Relaxed structures from a DFT study of Cl at the coincidence interface of Rh(111) with N-terminated TiN(111)

They can include metastable forms and reference structures, such as a clean host or a free molecule. Learned potentials proposed many of the starting structures, and made any amorphous part.

A slab (ClN52Rh96Ti39), relaxed in r2SCAN with the first 42 atoms held:
188
Lattice="10.7495 0 0 -5.3747 9.3093 0 0 0 32.72" pbc="T T F"
Ti 4.55 0.288 12.48
Ti 7.422 0.958 12.477
Ti -0.469 1.658 12.48
Ti 2.421 2.4 12.529
Ti 5.373 3.112 12.477
Ti 8.263 3.81 12.477
Ti 0.378 4.551 12.488
Ti 3.299 5.223 12.488
Ti 6.228 5.936 12.48
Ti -1.627 6.724 12.529
Ti 1.257 7.416 12.488
Ti 4.141 8.067 12.529
Ti -3.73 8.833 12.622
N 0.759 2.892 13.415
N 3.698 3.566 13.418
N -1.256 5.034 13.418
N 1.645 5.73 13.367
N 4.545 6.382 13.415
N -0.37 7.916 13.415
N 2.493 8.59 13.418
N 2.907 0.768 13.537
N 5.789 1.435 13.547
N 8.667 2.158 13.547
N 6.601 4.289 13.547
N -3.284 7.118 13.537
N 5.31 9.304 13.537
Rh 4.339 1.011 15.246
Rh 9.76 1.114 15.246
Rh 6.96 5.757 15.246
Rh 1.761 1.071 15.317
Rh 6.95 1.084 15.296
Rh 8.39 3.339 15.296
Rh 0.394 3.373 15.324
Rh 3.078 3.438 15.32
Rh 5.717 3.459 15.296
Rh -1.057 5.635 15.32
Rh 1.645 5.73 15.347
Rh 4.311 5.826 15.324
Rh -2.448 7.959 15.317
Rh 0.228 7.992 15.324
Rh 2.913 8.118 15.32
Rh 5.621 8.16 15.317
Cl 7.02 2.628 3.428
Ti 7.019 2.627 5.63
N 5.771 1.425 6.382
N 8.684 2.146 6.382
N 6.603 4.309 6.382
N 10.729 0.003 6.536
N 2.892 0.726 6.536
N 0.796 2.871 6.526
N 3.708 3.575 6.516
N -1.254 5.021 6.516
N 1.645 5.73 6.519
N 4.545 6.425 6.526
N -3.313 7.152 6.536
N -0.408 7.894 6.526
N 2.479 8.595 6.516
Ti -0.892 3.335 7.249
Ti 4.987 4.73 7.249
Ti 0.839 9.124 7.249
Ti 9.059 0.521 7.254
Ti 1.229 1.199 7.293
Ti 4.175 1.913 7.254
Ti 2.043 4.054 7.284
Ti -2.926 5.447 7.254
Ti -0.007 6.222 7.284
Ti 2.896 6.913 7.284
Ti 5.777 7.635 7.293
Ti -2.072 8.355 7.293
N 4.553 0.259 8.798
N -0.446 1.675 8.798
N 2.449 2.386 8.829
N 0.411 4.541 8.82
N 3.291 5.256 8.82
N 6.202 5.947 8.798
N -1.653 6.705 8.829
N 1.232 7.393 8.82
N 4.138 8.098 8.829
N -3.73 8.833 8.833
N 7.45 0.895 8.86
N 5.304 3.12 8.86
N 8.304 3.866 8.86
Ti 5.813 1.448 9.865
Ti 8.643 2.171 9.865
Ti 0.792 2.875 9.933
Ti 3.702 3.554 9.94
Ti 6.602 4.261 9.865
Ti -1.268 5.036 9.94
Ti 1.644 5.73 9.918
Ti 4.543 6.419 9.932
Ti -0.401 7.896 9.932
Ti 2.5 8.6 9.941
Ti 2.871 0.725 9.97
Ti -3.303 7.171 9.97
Ti 5.366 9.295 9.97
N 7.019 2.627 11.143
N -0.847 3.335 11.148
N 2.041 4.054 11.136
N 4.964 4.77 11.147
N -0.005 6.225 11.137
N 2.898 6.911 11.136
N 0.816 9.085 11.148
N 9.088 0.482 11.161
N 1.23 1.184 11.181
N 4.128 1.908 11.161
N -2.907 5.491 11.161
N 5.789 7.644 11.181
N -2.085 8.362 11.181
Rh 0.305 0.337 17.485
Rh 3.021 0.281 17.485
Rh 5.676 0.287 17.488
Rh 8.35 0.324 17.488
Rh -1.029 2.633 17.488
Rh 1.682 2.633 17.504
Rh 4.361 2.63 17.488
Rh 7.021 2.627 17.511
Rh -2.397 4.93 17.488
Rh 0.309 4.949 17.508
Rh 2.993 4.964 17.508
Rh 5.666 4.963 17.488
Rh -1.055 7.248 17.504
Rh -3.76 7.266 17.484
Rh 1.638 7.281 17.507
Rh 4.312 7.312 17.504
Rh 0.305 1.848 19.678
Rh 2.992 1.848 19.688
Rh 5.677 1.851 19.679
Rh 8.366 1.853 19.679
Rh -1.043 4.179 19.683
Rh 1.648 4.176 19.694
Rh 4.336 4.179 19.683
Rh 7.021 4.181 19.679
Rh -2.389 6.508 19.688
Rh 0.299 6.51 19.694
Rh 2.994 6.51 19.694
Rh 5.681 6.511 19.678
Rh -3.728 8.834 19.679
Rh -1.046 8.835 19.679
Rh 1.647 8.837 19.684
Rh 4.337 8.838 19.689
Rh 1.649 1.078 21.891
Rh 4.339 1.075 21.888
Rh 7.025 1.079 21.891
Rh 9.711 1.081 21.889
Rh 0.303 3.408 21.887
Rh 2.994 3.403 21.89
Rh 5.68 3.402 21.891
Rh 8.365 3.406 21.891
Rh -1.04 5.732 21.89
Rh 1.649 5.732 21.89
Rh 4.334 5.729 21.887
Rh 7.02 5.731 21.888
Rh -2.382 8.059 21.89
Rh 0.309 8.059 21.887
Rh 2.993 8.062 21.891
Rh 5.678 8.059 21.89
Rh 0.305 0.304 24.068
Rh 2.992 0.301 24.068
Rh 5.68 0.301 24.068
Rh 8.37 0.304 24.069
Rh -1.039 2.632 24.068
Rh 1.647 2.63 24.067
Rh 4.335 2.627 24.069
Rh 7.023 2.63 24.07
Rh -2.385 4.96 24.069
Rh 0.303 4.959 24.072
Rh 2.991 4.955 24.072
Rh 5.678 4.957 24.068
Rh -3.728 7.285 24.068
Rh -1.039 7.286 24.067
Rh 1.65 7.286 24.072
Rh 4.336 7.284 24.068
Rh 0.308 1.855 26.221
Rh 2.997 1.855 26.221
Rh 5.684 1.856 26.222
Rh 8.369 1.856 26.223
Rh -1.036 4.182 26.223
Rh 1.653 4.182 26.221
Rh 4.341 4.182 26.222
Rh 7.027 4.182 26.222
Rh -2.38 6.509 26.221
Rh 0.308 6.51 26.221
Rh 2.997 6.51 26.221
Rh 5.683 6.509 26.221
Rh -3.722 8.837 26.221
Rh -1.035 8.838 26.221
Rh 1.652 8.838 26.223
Rh 4.339 8.839 26.221

A slab (N52Rh96Ti39), relaxed in r2SCAN with the first 42 atoms held:
187
Lattice="10.7495 0 0 -5.3747 9.3093 0 0 0 32.72" pbc="T T F"
Ti 4.55 0.288 12.48
Ti 7.422 0.958 12.477
Ti -0.469 1.658 12.48
Ti 2.421 2.4 12.529
Ti 5.373 3.112 12.477
Ti 8.263 3.81 12.477
Ti 0.378 4.551 12.488
Ti 3.299 5.223 12.488
Ti 6.228 5.936 12.48
Ti -1.627 6.724 12.529
Ti 1.257 7.416 12.488
Ti 4.141 8.067 12.529
Ti -3.73 8.833 12.622
N 0.759 2.892 13.415
N 3.698 3.566 13.418
N -1.256 5.034 13.418
N 1.645 5.73 13.367
N 4.545 6.382 13.415
N -0.37 7.916 13.415
N 2.493 8.59 13.418
N 2.907 0.768 13.537
N 5.789 1.435 13.547
N 8.667 2.158 13.547
N 6.601 4.289 13.547
N -3.284 7.118 13.537
N 5.31 9.304 13.537
Rh 4.339 1.011 15.246
Rh 9.76 1.114 15.246
Rh 6.96 5.757 15.246
Rh 1.761 1.071 15.317
Rh 6.95 1.084 15.296
Rh 8.39 3.339 15.296
Rh 0.394 3.373 15.324
Rh 3.078 3.438 15.32
Rh 5.717 3.459 15.296
Rh -1.057 5.635 15.32
Rh 1.645 5.73 15.347
Rh 4.311 5.826 15.324
Rh -2.448 7.959 15.317
Rh 0.228 7.992 15.324
Rh 2.913 8.118 15.32
Rh 5.621 8.16 15.317
Ti 7.019 2.627 5.75
N 5.78 1.438 6.382
N 8.668 2.148 6.382
N 6.609 4.295 6.382
N 10.721 -0.001 6.532
N 2.893 0.735 6.532
N 0.784 2.873 6.524
N 3.704 3.576 6.514
N -1.251 5.023 6.514
N 1.645 5.73 6.514
N 4.55 6.413 6.523
N -3.305 7.147 6.532
N -0.4 7.904 6.523
N 2.48 8.591 6.514
Ti 9.067 0.495 7.285
Ti 1.223 1.199 7.305
Ti 4.15 1.92 7.285
Ti -0.878 3.352 7.28
Ti 2.036 4.057 7.299
Ti 4.966 4.734 7.279
Ti -2.907 5.466 7.285
Ti 0 6.228 7.299
Ti 2.898 6.906 7.299
Ti 5.779 7.63 7.305
Ti -2.068 8.361 7.305
Ti 0.847 9.104 7.28
N 4.552 0.258 8.787
N -0.445 1.674 8.787
N 2.453 2.385 8.81
N 0.409 4.539 8.801
N 3.294 5.255 8.801
N 6.202 5.948 8.787
N -1.656 6.703 8.81
N 1.231 7.396 8.801
N 4.138 8.103 8.81
N -3.73 8.833 8.819
N 7.45 0.893 8.852
N 5.302 3.121 8.852
N 8.306 3.867 8.852
Ti 5.814 1.448 9.878
Ti 8.643 2.172 9.878
Ti 0.794 2.87 9.944
Ti 6.601 4.261 9.878
Ti 1.644 5.73 9.925
Ti 4.547 6.424 9.943
Ti -0.407 7.897 9.943
Ti 2.872 0.722 9.977
Ti 3.704 3.554 9.951
Ti -1.269 5.035 9.951
Ti -3.306 7.171 9.977
Ti 2.499 8.601 9.952
Ti 5.368 9.297 9.977
N 7.019 2.627 11.145
N -0.846 3.335 11.147
N 2.042 4.055 11.134
N 4.964 4.771 11.147
N -0.004 6.224 11.134
N 2.897 6.911 11.134
N 0.816 9.085 11.147
N 9.087 0.483 11.162
N 1.231 1.185 11.182
N 4.129 1.908 11.162
N -2.907 5.49 11.162
N 5.788 7.644 11.181
N -2.085 8.361 11.182
Rh 0.304 0.335 17.485
Rh 3.019 0.279 17.485
Rh 5.675 0.286 17.487
Rh 8.348 0.323 17.488
Rh -1.03 2.632 17.488
Rh 1.681 2.631 17.505
Rh 4.36 2.629 17.488
Rh 7.019 2.626 17.511
Rh -2.398 4.928 17.488
Rh 0.307 4.947 17.508
Rh 2.991 4.963 17.508
Rh 5.665 4.963 17.488
Rh -1.057 7.247 17.504
Rh -3.762 7.265 17.484
Rh 1.636 7.28 17.508
Rh 4.31 7.311 17.504
Rh 0.302 1.845 19.678
Rh 2.989 1.846 19.688
Rh 5.674 1.849 19.679
Rh 8.363 1.851 19.679
Rh -1.046 4.177 19.683
Rh 1.644 4.174 19.694
Rh 4.333 4.176 19.683
Rh 7.018 4.178 19.679
Rh -2.392 6.506 19.688
Rh 0.296 6.507 19.694
Rh 2.991 6.508 19.695
Rh 5.678 6.509 19.678
Rh -3.731 8.832 19.68
Rh -1.049 8.833 19.678
Rh 1.644 8.835 19.684
Rh 4.334 8.836 19.689
Rh 1.645 1.075 21.891
Rh 4.334 1.072 21.889
Rh 7.021 1.076 21.892
Rh 9.707 1.078 21.889
Rh 0.299 3.405 21.887
Rh 2.989 3.4 21.891
Rh 5.676 3.399 21.891
Rh 8.361 3.403 21.892
Rh -1.045 5.729 21.89
Rh 1.644 5.729 21.891
Rh 4.33 5.726 21.887
Rh 7.016 5.728 21.888
Rh -2.386 8.056 21.891
Rh 0.304 8.056 21.888
Rh 2.989 8.058 21.891
Rh 5.674 8.056 21.891
Rh 0.3 0.3 24.069
Rh 2.987 0.297 24.069
Rh 5.675 0.297 24.069
Rh 8.364 0.299 24.07
Rh -1.045 2.627 24.069
Rh 1.641 2.625 24.068
Rh 4.329 2.623 24.069
Rh 7.017 2.626 24.07
Rh -2.391 4.955 24.069
Rh 0.297 4.955 24.073
Rh 2.986 4.951 24.073
Rh 5.672 4.953 24.068
Rh -3.734 7.281 24.069
Rh -1.045 7.282 24.068
Rh 1.644 7.281 24.073
Rh 4.331 7.28 24.068
Rh 2.99 1.849 26.222
Rh 0.301 1.85 26.222
Rh 5.677 1.851 26.223
Rh 8.363 1.851 26.224
Rh -1.043 4.177 26.224
Rh 1.646 4.176 26.222
Rh 4.334 4.177 26.223
Rh 7.02 4.176 26.223
Rh -2.387 6.504 26.222
Rh 0.301 6.505 26.222
Rh 2.99 6.505 26.222
Rh 5.677 6.504 26.222
Rh -3.729 8.832 26.222
Rh -1.041 8.832 26.222
Rh 1.646 8.833 26.224
Rh 4.333 8.833 26.222
